Relaxed structures: Pm-3m HfRu(110) on Fm-3m Ca(110)

3 cells of HfRu(110) on 2 of Ca(110), with [1-11] along [001]; the film is strained by −0.4% and −0.4% in the plane and +0.4% along its normal. The learned potential PET-MAD placed the film on the substrate, for up to three pairs of terminations. DFT then relaxed up to 6 Å on each side of the interface, with the rest of the substrate held and the rest of the film rigid, and the same atoms of each slab alone.

The interface (12 Ca, 18 Hf and 18 Ru atoms), relaxed in r2SCAN+rVV10:
48
Lattice="0 5.555 0 -7.8559 0 0 0 0 38.4" pbc="T T F"
Ca -5.898 2.772 7.598
Ca -1.97 2.772 7.598
Ca -3.929 5.55 9.489
Ca -0.001 5.55 9.489
Ca -5.886 2.779 11.424
Ca -1.958 2.779 11.424
Ca -7.758 0.017 13.164
Ca -3.859 5.522 13.532
Ca -1.079 2.791 15.136
Ca -4.752 2.653 16.716
Ca -6.931 5.198 16.788
Ca -2.371 0.199 16.917
Hf -0.657 2.565 19.127
Hf -5.868 0.739 19.424
Ru -3.299 1.625 19.417
Ru -5.918 3.496 19.412
Hf -3.328 4.355 19.427
Ru -0.671 5.343 19.399
Hf -1.957 0.729 21.573
Ru -7.221 1.638 21.632
Hf -4.601 2.555 21.644
Ru -1.98 3.478 21.631
Hf -7.243 4.387 21.574
Ru -4.6 5.335 21.657
Hf -5.92 0.699 23.922
Ru -3.289 1.631 23.919
Hf -0.672 2.558 23.916
Ru -5.912 3.484 23.918
Hf -3.281 4.417 23.921
Ru -0.672 5.335 23.913
Hf -1.982 0.706 26.193
Ru -7.219 1.632 26.193
Hf -4.6 2.558 26.193
Ru -1.982 3.484 26.193
Hf -7.219 4.41 26.193
Ru -4.6 5.336 26.193
Hf -5.907 0.706 28.533
Ru -3.29 1.633 28.483
Hf -0.67 2.558 28.533
Ru -5.908 3.485 28.483
Hf -3.288 4.409 28.533
Ru -0.671 5.337 28.483
Ru -7.217 1.63 30.608
Ru -1.98 3.482 30.608
Ru -4.599 5.333 30.608
Hf -1.977 0.708 30.838
Hf -4.595 2.56 30.838
Hf -7.214 4.412 30.838

The strained slab of Pm-3m HfRu(110) alone (18 Hf and 18 Ru atoms), relaxed in r2SCAN+rVV10:
36
Lattice="0 5.555 0 -7.8559 0 0 0 0 25.6" pbc="T T F"
Hf -5.915 0.712 7.07
Hf -0.678 2.564 7.07
Hf -3.296 4.415 7.07
Ru -3.297 1.637 7.261
Ru -5.915 3.489 7.261
Ru -0.678 5.341 7.261
Hf -1.987 0.712 9.355
Ru -7.225 1.638 9.4
Hf -4.606 2.564 9.355
Ru -1.987 3.489 9.4
Hf -7.224 4.415 9.355
Ru -4.606 5.341 9.4
Hf -5.915 0.712 11.662
Ru -3.297 1.638 11.68
Hf -0.678 2.564 11.662
Ru -5.915 3.49 11.68
Hf -3.297 4.415 11.662
Ru -0.678 5.341 11.68
Hf -1.988 0.712 13.939
Ru -7.225 1.638 13.939
Hf -4.606 2.564 13.939
Ru -1.988 3.489 13.939
Hf -7.225 4.415 13.939
Ru -4.606 5.341 13.939
Ru -3.296 1.639 16.229
Ru -5.915 3.49 16.229
Ru -0.677 5.342 16.229
Hf -5.913 0.712 16.279
Hf -0.676 2.563 16.279
Hf -3.294 4.415 16.279
Ru -7.223 1.635 18.353
Ru -1.986 3.487 18.353
Ru -4.605 5.339 18.353
Hf -1.983 0.714 18.584
Hf -4.601 2.566 18.584
Hf -7.22 4.417 18.584
